Relaxed structures from a DFT study of Zr on Al's site at the coherent twin boundary on (111) in Al (Fm-3m)

They can include metastable forms, forms that only their symmetry keeps from distorting, and reference structures, such as a clean host or a free molecule. Many lattices were held, and may come from another functional. Learned potentials proposed many of the starting structures, and made any amorphous part.

A periodic cell with the fault and a point defect at one site (191 Al and 1 Zr atoms), relaxed in r2SCAN:
192
Lattice="8.4618 -4.8854 0 0 9.7708 0 0 0 36.9409" pbc="T T T"
Al 5.641 -3.257 2.237
Al 1.409 -0.814 2.238
Al 4.232 -0.814 2.238
Al 7.053 -0.815 2.237
Al -0.001 1.628 2.238
Al 2.821 1.628 2.249
Al 5.642 1.628 2.238
Al 1.411 4.072 2.238
Al 4.231 4.072 2.238
Al 7.05 4.07 2.237
Al 0 6.514 2.237
Al 2.821 6.515 2.237
Al 2.821 -1.627 4.534
Al 5.649 -1.63 4.541
Al 1.402 0.809 4.548
Al 4.24 0.809 4.548
Al 7.057 0.808 4.541
Al 0.001 3.256 4.534
Al 2.821 3.267 4.548
Al 5.64 3.256 4.534
Al 8.454 3.255 4.541
Al 1.413 5.707 4.541
Al 4.229 5.707 4.541
Al 7.046 5.694 4.541
Al 7.054 -2.452 6.846
Al 4.237 -2.436 6.846
Al 2.821 -0.018 6.831
Al 7.049 2.434 6.846
Al 1.395 2.452 6.831
Al 4.246 2.452 6.831
Al 0.009 4.888 6.846
Al 5.632 4.888 6.846
Al 1.404 7.335 6.846
Al 5.659 -0.01 6.85
Al 2.821 4.906 6.85
Al 8.444 4.875 6.85
Al 5.641 -3.257 9.192
Al 8.417 -3.256 9.192
Al 4.253 -0.853 9.192
Al 7.043 -0.81 9.192
Zr 2.821 1.628 9.192
Al 5.686 1.629 9.192
Al 1.387 4.11 9.192
Al 4.254 4.11 9.192
Al 7.06 4.076 9.192
Al 0 6.514 9.192
Al 2.821 6.505 9.192
Al 1.389 8.917 9.192
Al 7.054 -2.452 11.538
Al 4.237 -2.436 11.538
Al 5.659 -0.01 11.533
Al 7.049 2.434 11.538
Al 0.009 4.888 11.538
Al 2.821 4.906 11.533
Al 5.632 4.888 11.538
Al 8.444 4.875 11.533
Al 1.404 7.335 11.538
Al 2.821 -0.018 11.552
Al 1.395 2.452 11.552
Al 4.246 2.452 11.552
Al 2.821 -1.627 13.85
Al 5.649 -1.63 13.843
Al 1.402 0.809 13.835
Al 4.24 0.809 13.835
Al 7.057 0.808 13.843
Al 0.001 3.256 13.85
Al 2.821 3.267 13.835
Al 5.64 3.256 13.85
Al 8.454 3.255 13.843
Al 1.413 5.707 13.843
Al 4.229 5.707 13.843
Al 7.046 5.694 13.843
Al 5.641 -3.257 16.146
Al 1.409 -0.814 16.146
Al 4.232 -0.814 16.146
Al 7.053 -0.815 16.147
Al -0.001 1.628 16.146
Al 2.821 1.628 16.135
Al 5.642 1.628 16.146
Al 1.411 4.072 16.146
Al 4.231 4.072 16.146
Al 7.05 4.07 16.147
Al 0 6.514 16.146
Al 2.821 6.515 16.147
Al 4.232 -2.443 18.449
Al 7.051 -2.443 18.449
Al 2.821 -0.001 18.445
Al 1.41 2.443 18.445
Al 4.231 2.443 18.445
Al 7.052 2.442 18.449
Al 0 4.886 18.449
Al 5.641 4.886 18.449
Al 1.409 7.328 18.449
Al 0 0 18.451
Al 5.641 0 18.451
Al 2.821 4.885 18.451
Al 7.051 -4.071 20.746
Al 5.641 -1.629 20.746
Al 8.461 -1.628 20.745
Al 1.41 0.814 20.748
Al 4.232 0.814 20.748
Al 7.052 0.814 20.746
Al 2.821 3.258 20.748
Al 5.642 3.258 20.745
Al 1.41 5.7 20.746
Al 4.231 5.7 20.746
Al 0 8.142 20.746
Al 2.821 8.141 20.745
Al 5.641 -3.257 23.049
Al 8.461 -3.256 23.048
Al 4.231 -0.815 23.048
Al 7.051 -0.814 23.049
Al 2.821 1.628 23.049
Al 5.642 1.629 23.048
Al 1.409 4.072 23.048
Al 4.232 4.072 23.048
Al 7.051 4.071 23.049
Al 0 6.514 23.049
Al 2.821 6.514 23.049
Al 1.41 8.955 23.048
Al 4.231 -2.443 25.345
Al 7.051 -2.442 25.345
Al -0.001 0 25.344
Al 2.821 -0.001 25.345
Al 5.642 0 25.344
Al 1.41 2.443 25.345
Al 4.232 2.443 25.345
Al 7.052 2.443 25.345
Al 0 4.885 25.345
Al 2.821 4.886 25.344
Al 5.642 4.885 25.345
Al 1.411 7.328 25.345
Al 7.051 -4.071 27.662
Al 2.821 -1.629 27.662
Al 5.641 -1.629 27.662
Al 1.41 0.814 27.662
Al 4.231 0.814 27.662
Al 7.052 0.814 27.662
Al 0 3.257 27.662
Al 2.821 3.257 27.662
Al 5.642 3.257 27.662
Al 1.41 5.7 27.662
Al 4.231 5.7 27.662
Al 0 8.142 27.662
Al 4.231 -2.443 29.979
Al 7.051 -2.442 29.979
Al -0.001 0 29.98
Al 2.821 -0.001 29.979
Al 5.642 0 29.98
Al 1.41 2.443 29.979
Al 4.232 2.443 29.979
Al 7.052 2.443 29.979
Al 0 4.885 29.979
Al 2.821 4.886 29.98
Al 5.642 4.885 29.979
Al 1.411 7.328 29.979
Al 5.641 -3.257 32.275
Al 8.461 -3.256 32.276
Al 4.231 -0.815 32.276
Al 7.051 -0.814 32.275
Al 2.821 1.628 32.275
Al 5.642 1.629 32.276
Al 1.409 4.072 32.276
Al 4.232 4.072 32.276
Al 7.051 4.071 32.275
Al 0 6.514 32.275
Al 2.821 6.514 32.275
Al 1.41 8.955 32.276
Al 7.051 -4.071 34.578
Al 5.641 -1.629 34.578
Al 8.461 -1.628 34.579
Al 1.41 0.814 34.576
Al 4.232 0.814 34.576
Al 7.052 0.814 34.578
Al 2.821 3.258 34.576
Al 5.642 3.258 34.579
Al 1.41 5.7 34.578
Al 4.231 5.7 34.578
Al 0 8.142 34.578
Al 2.821 8.141 34.579
Al 4.232 -2.443 36.875
Al 7.051 -2.443 36.875
Al 0 0 36.874
Al 2.821 -0.001 36.879
Al 5.641 0 36.874
Al 1.41 2.443 36.879
Al 4.231 2.443 36.879
Al 7.052 2.442 36.875
Al 0 4.886 36.875
Al 2.821 4.885 36.874
Al 5.641 4.886 36.875
Al 1.409 7.328 36.875

A periodic cell with the fault and a point defect at one site (191 Al and 1 Zr atoms), relaxed in r2SCAN:
192
Lattice="8.4618 -4.8854 0 0 9.7708 0 0 0 36.9409" pbc="T T T"
Al 5.647 -3.26 2.233
Al 4.237 -0.822 2.234
Al 7.055 -0.806 2.234
Al 2.814 1.625 2.233
Al 5.632 1.627 2.234
Al 1.407 4.08 2.234
Al 4.225 4.064 2.234
Al 0 6.521 2.233
Al 2.83 6.513 2.234
Al 1.415 -0.817 2.254
Al 0 1.634 2.254
Al 7.046 4.068 2.254
Al 2.841 -1.64 4.543
Al 5.653 -1.631 4.541
Al 4.223 0.805 4.541
Al 7.047 0.826 4.541
Al 5.621 3.245 4.543
Al 0 3.28 4.543
Al 2.808 3.255 4.541
Al 1.414 5.711 4.541
Al 4.239 5.69 4.541
Al 7.046 -4.068 4.552
Al 1.416 0.817 4.552
Al 0 8.136 4.552
Al 4.236 -2.446 6.857
Al 7.034 -2.397 6.866
Al 2.868 -0.008 6.866
Al 5.641 0 6.862
Al 4.226 2.44 6.857
Al 7.021 2.405 6.866
Al 1.427 2.488 6.866
Al 0 4.891 6.857
Al 2.821 4.885 6.862
Al 5.593 4.878 6.866
Al 1.441 7.291 6.866
Zr 0 0 6.965
Al 5.625 -3.247 9.203
Al 4.237 -0.814 9.207
Al 7.048 -0.809 9.207
Al 2.837 1.638 9.203
Al 5.639 1.623 9.207
Al 1.414 4.076 9.207
Al 4.225 4.072 9.207
Al 0 6.495 9.203
Al 2.823 6.509 9.207
Al 1.449 -0.836 9.266
Al 0 1.673 9.266
Al 7.013 4.049 9.266
Al 4.23 -2.442 11.532
Al 7.041 -2.44 11.531
Al 2.828 0.008 11.531
Al 5.641 0 11.534
Al 1.421 2.445 11.531
Al 4.232 2.443 11.532
Al 7.055 2.432 11.531
Al 0 4.884 11.532
Al 2.821 4.885 11.534
Al 5.634 4.893 11.531
Al 1.407 7.318 11.531
Al 0 0 11.565
Al 7.043 -4.066 13.833
Al 2.82 -1.628 13.833
Al 5.636 -1.625 13.841
Al 1.419 0.819 13.833
Al 4.237 0.817 13.841
Al 7.051 0.808 13.841
Al 0 3.256 13.833
Al 2.826 3.261 13.841
Al 5.642 3.257 13.833
Al 1.411 5.693 13.841
Al 4.225 5.703 13.841
Al 0 8.132 13.833
Al 5.641 -3.257 16.141
Al 1.411 -0.815 16.133
Al 4.229 -0.815 16.142
Al 7.054 -0.816 16.142
Al 0 1.629 16.133
Al 2.821 1.629 16.141
Al 5.641 1.631 16.142
Al 1.408 4.07 16.142
Al 4.233 4.07 16.142
Al 7.051 4.071 16.133
Al 0 6.514 16.141
Al 2.82 6.517 16.142
Al 4.231 -2.443 18.44
Al 7.051 -2.441 18.442
Al 0 0 18.444
Al 2.822 -0.001 18.442
Al 5.641 0 18.441
Al 1.41 2.444 18.442
Al 4.231 2.443 18.44
Al 7.05 2.442 18.442
Al 0 4.886 18.44
Al 2.821 4.885 18.441
Al 5.64 4.885 18.442
Al 1.411 7.327 18.442
Al 7.05 -4.071 20.742
Al 2.822 -1.629 20.74
Al 5.641 -1.628 20.739
Al 1.411 0.815 20.742
Al 4.231 0.814 20.739
Al 7.051 0.814 20.739
Al 0 3.259 20.74
Al 2.82 3.257 20.739
Al 5.64 3.256 20.74
Al 1.411 5.7 20.739
Al 4.231 5.699 20.739
Al 0 8.141 20.742
Al 5.64 -3.256 23.042
Al 1.411 -0.814 23.041
Al 4.231 -0.814 23.043
Al 7.051 -0.814 23.043
Al 0 1.629 23.041
Al 2.821 1.629 23.042
Al 5.641 1.628 23.043
Al 1.41 4.071 23.043
Al 4.231 4.071 23.043
Al 7.051 4.071 23.041
Al 0 6.513 23.042
Al 2.821 6.514 23.043
Al 4.23 -2.442 25.339
Al 7.051 -2.443 25.339
Al 0 0 25.338
Al 2.821 0.001 25.339
Al 5.641 0 25.34
Al 1.411 2.442 25.339
Al 4.232 2.443 25.339
Al 7.052 2.442 25.339
Al 0 4.884 25.339
Al 2.821 4.885 25.34
Al 5.641 4.886 25.339
Al 1.41 7.328 25.339
Al 7.051 -4.071 27.656
Al 2.821 -1.629 27.657
Al 5.641 -1.629 27.657
Al 1.411 0.815 27.656
Al 4.231 0.815 27.657
Al 7.052 0.814 27.657
Al 0 3.258 27.657
Al 2.821 3.257 27.657
Al 5.64 3.257 27.657
Al 1.41 5.7 27.657
Al 4.231 5.7 27.657
Al 0 8.141 27.656
Al 4.231 -2.443 29.974
Al 7.051 -2.442 29.974
Al 0 0 29.974
Al 2.822 0 29.974
Al 5.641 0 29.974
Al 1.411 2.444 29.974
Al 4.23 2.442 29.974
Al 7.051 2.442 29.974
Al 0 4.886 29.974
Al 2.821 4.885 29.974
Al 5.64 4.886 29.974
Al 1.411 7.327 29.974
Al 5.641 -3.257 32.273
Al 1.411 -0.815 32.27
Al 4.231 -0.814 32.272
Al 7.051 -0.814 32.272
Al 0 1.629 32.27
Al 2.821 1.629 32.273
Al 5.641 1.628 32.272
Al 1.411 4.072 32.272
Al 4.23 4.071 32.272
Al 7.051 4.071 32.27
Al 0 6.513 32.273
Al 2.821 6.513 32.272
Al 7.052 -4.072 34.576
Al 2.821 -1.629 34.574
Al 5.642 -1.628 34.573
Al 1.409 0.814 34.576
Al 4.231 0.813 34.573
Al 7.051 0.815 34.573
Al 0 3.258 34.574
Al 2.82 3.257 34.573
Al 5.64 3.256 34.574
Al 1.411 5.7 34.573
Al 4.231 5.699 34.573
Al 0 8.143 34.576
Al 4.233 -2.444 36.874
Al 7.053 -2.442 36.876
Al 0 0 36.889
Al 2.821 -0.001 36.876
Al 5.641 0 36.871
Al 1.409 2.443 36.876
Al 4.228 2.441 36.874
Al 7.05 2.443 36.876
Al 0 4.888 36.874
Al 2.821 4.885 36.871
Al 5.641 4.884 36.876
Al 1.411 7.329 36.876

A periodic cell with the fault and a point defect at one site (191 Al and 1 Zr atoms), relaxed in r2SCAN:
192
Lattice="8.4618 -4.8854 0 0 9.7708 0 0 0 36.9409" pbc="T T T"
Al 8.446 -3.248 2.214
Al 4.248 -0.824 2.24
Al 7.062 -0.813 2.236
Al 2.837 1.638 2.214
Al 5.637 1.619 2.236
Al 8.456 1.637 2.236
Al 1.41 4.091 2.24
Al 4.221 4.072 2.236
Al 7.034 4.061 2.24
Al 2.827 6.522 2.236
Al 5.645 6.505 2.236
Al 1.41 8.938 2.214
Al 5.64 -1.628 4.569
Al 8.441 -1.592 4.568
Zr 1.41 0.814 4.554
Al 4.273 0.814 4.568
Al 7.051 0.814 4.57
Al 8.44 3.221 4.568
Al 2.841 3.294 4.568
Al 5.642 3.258 4.569
Al 1.41 5.698 4.569
Al 4.231 5.7 4.57
Al 7.01 5.699 4.568
Al 2.842 8.106 4.568
Al 7.036 -2.434 6.892
Al 2.833 -0.007 6.913
Al 5.637 0.011 6.897
Al 8.455 -0.009 6.897
Al 7.063 2.441 6.897
Al 1.41 2.457 6.913
Al 4.246 2.451 6.892
Al 2.828 4.876 6.897
Al 5.646 4.896 6.897
Al 8.45 4.878 6.913
Al 1.41 7.311 6.892
Al 4.219 7.327 6.897
Al 5.633 -3.253 9.222
Al 8.453 -3.252 9.211
Al 4.226 -0.811 9.227
Al 7.044 -0.809 9.222
Al 2.83 1.634 9.211
Al 5.65 1.633 9.222
Al 1.41 4.065 9.227
Al 4.239 4.077 9.222
Al 7.057 4.074 9.227
Al -0.001 6.504 9.222
Al 2.821 6.504 9.222
Al 1.41 8.946 9.211
Al 4.231 -2.442 11.542
Al 7.05 -2.442 11.543
Al 0.001 0.001 11.529
Al 2.82 0.001 11.529
Al 5.641 -0.001 11.542
Al 1.41 2.442 11.529
Al 4.232 2.443 11.543
Al 7.051 2.443 11.542
Al 0.001 4.886 11.542
Al 2.82 4.886 11.542
Al 5.641 4.885 11.542
Al 1.41 7.327 11.543
Al 7.051 -4.072 13.837
Al 2.821 -1.628 13.837
Al 5.642 -1.629 13.838
Al 1.41 0.814 13.833
Al 4.231 0.814 13.837
Al 7.051 0.814 13.839
Al 0.001 3.257 13.837
Al 2.82 3.257 13.837
Al 5.64 3.256 13.838
Al 1.41 5.701 13.838
Al 4.231 5.7 13.839
Al -0.001 8.143 13.837
Al 1.41 -0.813 16.14
Al 4.233 -0.816 16.141
Al 7.053 -0.814 16.139
Al 0.001 1.628 16.14
Al 2.819 1.628 16.14
Al 5.641 1.627 16.139
Al 8.46 1.63 16.139
Al 1.41 4.074 16.141
Al 4.229 4.072 16.139
Al 7.049 4.07 16.141
Al 2.822 6.515 16.139
Al 5.641 6.512 16.139
Al 4.232 -2.443 18.439
Al 7.052 -2.443 18.438
Al 2.822 -0.001 18.438
Al 5.642 -0.001 18.439
Al 1.41 2.444 18.438
Al 4.23 2.442 18.438
Al 7.051 2.443 18.439
Al 0 4.886 18.439
Al 2.82 4.886 18.439
Al 5.641 4.885 18.439
Al 8.46 4.885 18.438
Al 1.41 7.329 18.438
Al 7.052 -4.07 20.737
Al 2.82 -1.629 20.737
Al 5.641 -1.628 20.738
Al 1.41 0.814 20.737
Al 4.231 0.815 20.737
Al 7.051 0.814 20.738
Al -0.001 3.257 20.737
Al 2.821 3.257 20.737
Al 5.642 3.257 20.738
Al 1.41 5.699 20.738
Al 4.231 5.7 20.738
Al 0.001 8.142 20.737
Al 5.643 -3.258 23.038
Al 1.41 -0.813 23.04
Al 4.232 -0.815 23.038
Al 7.053 -0.815 23.038
Al 0.001 1.628 23.04
Al 2.819 1.628 23.04
Al 5.64 1.628 23.038
Al 1.41 4.072 23.038
Al 4.23 4.07 23.038
Al 7.05 4.071 23.038
Al 0 6.515 23.038
Al 2.82 6.515 23.038
Al 4.232 -2.443 25.335
Al 7.052 -2.443 25.335
Al -0.001 0 25.337
Al 2.821 0 25.337
Al 5.642 -0.001 25.335
Al 1.41 2.444 25.337
Al 4.23 2.442 25.335
Al 7.051 2.443 25.335
Al 0 4.886 25.335
Al 2.82 4.886 25.335
Al 5.641 4.885 25.335
Al 1.41 7.329 25.335
Al 7.051 0.814 27.65
Al 4.231 5.7 27.65
Al 7.05 -4.071 27.652
Al 2.821 -1.63 27.652
Al 5.642 -1.629 27.651
Al 1.41 0.814 27.652
Al 4.232 0.814 27.652
Al -0.001 3.258 27.652
Al 2.821 3.258 27.652
Al 5.64 3.256 27.651
Al 1.41 5.701 27.651
Al -0.001 8.141 27.652
Al 4.231 -2.443 29.968
Al 7.05 -2.442 29.969
Al 2.822 -0.001 29.967
Al 5.642 0 29.968
Al 1.41 2.444 29.967
Al 4.232 2.443 29.969
Al 7.051 2.442 29.968
Al 0 4.886 29.968
Al 2.821 4.886 29.968
Al 5.641 4.885 29.968
Al 8.461 4.885 29.967
Al 1.41 7.327 29.969
Al 1.41 -0.814 32.266
Al 4.232 -0.815 32.262
Al 7.053 -0.813 32.262
Al 0 1.629 32.266
Al 2.821 1.629 32.266
Al 5.641 1.627 32.262
Al 8.46 1.629 32.262
Al 1.41 4.072 32.262
Al 4.229 4.072 32.262
Al 7.051 4.071 32.262
Al 2.822 6.515 32.262
Al 5.641 6.512 32.262
Al 2.822 -1.629 34.568
Al 5.643 -1.629 34.566
Al 1.41 0.814 34.577
Al 4.232 0.814 34.568
Al 7.051 0.814 34.566
Al 0 3.258 34.568
Al 2.821 3.258 34.568
Al 5.64 3.256 34.566
Al 8.461 3.256 34.568
Al 1.41 5.702 34.566
Al 4.231 5.7 34.566
Al 7.05 5.699 34.568
Al 4.241 -2.445 36.867
Al 7.053 -2.444 36.861
Al 2.831 -0.006 36.871
Al 5.649 -0.008 36.867
Al 4.229 2.442 36.861
Al 7.041 2.44 36.867
Al 1.41 2.455 36.871
Al 0.003 4.896 36.867
Al 2.818 4.896 36.867
Al 5.634 4.878 36.867
Al 8.451 4.879 36.871
Al 1.41 7.33 36.861

A periodic cell with the fault and a point defect at one site (191 Al and 1 Zr atoms), relaxed in r2SCAN:
192
Lattice="8.4618 -4.8854 0 0 9.7708 0 0 0 36.9409" pbc="T T T"
Al 5.641 -3.257 2.261
Al 8.419 -3.256 2.261
Al 4.252 -0.852 2.261
Al 7.052 -0.815 2.261
Zr 2.821 1.628 2.259
Al 5.684 1.629 2.261
Al 1.388 4.108 2.261
Al 4.253 4.108 2.261
Al 7.05 4.071 2.261
Al 0 6.514 2.261
Al 2.821 6.515 2.261
Al 1.389 8.919 2.261
Al 7.055 -4.062 4.593
Al 5.631 -1.63 4.593
Al 8.445 -1.619 4.591
Al 1.395 0.806 4.614
Al 4.246 0.806 4.614
Al 7.048 0.824 4.593
Al 2.821 3.274 4.614
Al 5.658 3.266 4.591
Al 1.404 5.692 4.593
Al 4.237 5.692 4.593
Al 0.01 8.14 4.593
Al 2.821 8.123 4.591
Al 7.045 -2.435 6.9
Al 0.002 0.001 6.906
Al 2.821 -0.012 6.894
Al 5.639 0.001 6.906
Al 8.452 0.002 6.9
Al 1.4 2.449 6.894
Al 4.241 2.449 6.894
Al 7.058 2.45 6.9
Al 2.821 4.883 6.906
Al 5.651 4.887 6.9
Al 1.414 7.318 6.9
Al 4.228 7.318 6.9
Al 5.641 -3.257 9.22
Al 8.46 -3.255 9.219
Al 4.23 -0.816 9.219
Al 7.052 -0.815 9.22
Al 2.821 1.628 9.208
Al 5.643 1.63 9.219
Al 1.408 4.072 9.219
Al 4.233 4.072 9.219
Al 7.051 4.071 9.22
Al 0 6.514 9.22
Al 2.821 6.515 9.22
Al 1.411 8.955 9.219
Al 4.231 -2.443 11.539
Al 7.051 -2.443 11.539
Al 0 0 11.537
Al 2.821 0 11.535
Al 5.641 0 11.537
Al 1.41 2.443 11.535
Al 4.231 2.443 11.535
Al 7.052 2.443 11.539
Al 0 4.886 11.539
Al 2.821 4.885 11.537
Al 5.641 4.886 11.539
Al 1.41 7.328 11.539
Al 7.052 -4.071 13.834
Al 5.641 -1.628 13.834
Al 8.461 -1.628 13.833
Al 1.41 0.814 13.833
Al 4.231 0.814 13.833
Al 7.051 0.814 13.834
Al 2.821 3.257 13.833
Al 5.642 3.258 13.833
Al 1.41 5.699 13.834
Al 4.231 5.699 13.834
Al 0 8.143 13.834
Al 2.821 8.141 13.833
Al 5.641 -3.257 16.136
Al 8.461 -3.257 16.134
Al 4.231 -0.815 16.134
Al 7.051 -0.814 16.135
Al 2.821 1.628 16.134
Al 5.642 1.629 16.134
Al 1.409 4.072 16.134
Al 4.232 4.072 16.134
Al 7.052 4.071 16.135
Al 0 6.514 16.136
Al 2.821 6.513 16.135
Al 1.41 8.955 16.134
Al 4.23 -2.442 18.434
Al 7.052 -2.442 18.434
Al 0 0 18.433
Al 2.821 -0.001 18.432
Al 5.642 0 18.433
Al 1.41 2.443 18.432
Al 4.231 2.443 18.432
Al 7.051 2.443 18.434
Al 0 4.885 18.434
Al 2.821 4.886 18.433
Al 5.641 4.885 18.434
Al 1.411 7.329 18.434
Al 7.053 -4.071 20.732
Al 2.821 -1.629 20.733
Al 5.64 -1.628 20.732
Al 1.411 0.815 20.732
Al 4.23 0.815 20.732
Al 7.05 0.814 20.732
Al 0 3.257 20.733
Al 2.821 3.256 20.732
Al 5.641 3.257 20.733
Al 1.411 5.699 20.732
Al 4.231 5.699 20.732
Al 0.001 8.143 20.732
Al 5.641 -3.257 23.033
Al 1.41 -0.814 23.033
Al 4.231 -0.814 23.033
Al 7.052 -0.814 23.032
Al 0 1.629 23.033
Al 2.821 1.628 23.033
Al 5.641 1.629 23.033
Al 1.41 4.071 23.033
Al 4.231 4.071 23.033
Al 7.051 4.071 23.032
Al 0 6.514 23.033
Al 2.821 6.514 23.032
Al 4.23 -2.443 25.329
Al 7.052 -2.442 25.329
Al -0.001 0 25.331
Al 2.821 -0.001 25.328
Al 5.642 0 25.331
Al 1.409 2.443 25.328
Al 4.232 2.443 25.328
Al 7.051 2.443 25.329
Al 0 4.885 25.329
Al 2.821 4.886 25.331
Al 5.642 4.885 25.329
Al 1.411 7.328 25.329
Al 7.052 -4.07 27.645
Al 5.64 -1.629 27.645
Al 8.461 -1.628 27.646
Al 1.411 0.814 27.645
Al 4.23 0.814 27.645
Al 7.051 0.815 27.645
Al 2.821 3.256 27.645
Al 5.642 3.258 27.646
Al 1.41 5.699 27.645
Al 4.232 5.699 27.645
Al 0.001 8.142 27.645
Al 2.821 8.141 27.646
Al 4.232 -2.442 29.959
Al 7.051 -2.444 29.959
Al 0 0 29.96
Al 2.821 -0.001 29.963
Al 5.641 0 29.96
Al 1.409 2.443 29.963
Al 4.232 2.443 29.963
Al 7.052 2.441 29.959
Al 0.001 4.886 29.959
Al 2.821 4.886 29.96
Al 5.64 4.886 29.959
Al 1.409 7.329 29.959
Al 5.641 -3.257 32.258
Al 8.46 -3.258 32.258
Al 4.232 -0.815 32.258
Al 7.053 -0.815 32.257
Al 2.821 1.628 32.267
Al 5.643 1.628 32.258
Al 1.41 4.073 32.258
Al 4.231 4.073 32.258
Al 7.049 4.07 32.257
Al 0 6.514 32.258
Al 2.821 6.516 32.257
Al 1.409 8.955 32.258
Al 2.821 -1.627 34.556
Al 5.652 -1.631 34.563
Al 1.4 0.808 34.568
Al 4.242 0.808 34.568
Al 7.059 0.806 34.563
Al 0.002 3.256 34.556
Al 2.821 3.269 34.568
Al 5.64 3.256 34.556
Al 8.451 3.255 34.563
Al 1.414 5.71 34.563
Al 4.227 5.71 34.563
Al 7.044 5.691 34.563
Al 2.821 -0.021 36.849
Al 1.392 2.453 36.849
Al 4.249 2.453 36.849
Al 7.055 -2.451 36.87
Al 4.236 -2.436 36.87
Al 5.658 -0.01 36.873
Al 7.048 2.435 36.87
Al 0.009 4.886 36.87
Al 2.821 4.904 36.873
Al 5.632 4.886 36.87
Al 8.445 4.876 36.873
Al 1.405 7.335 36.87
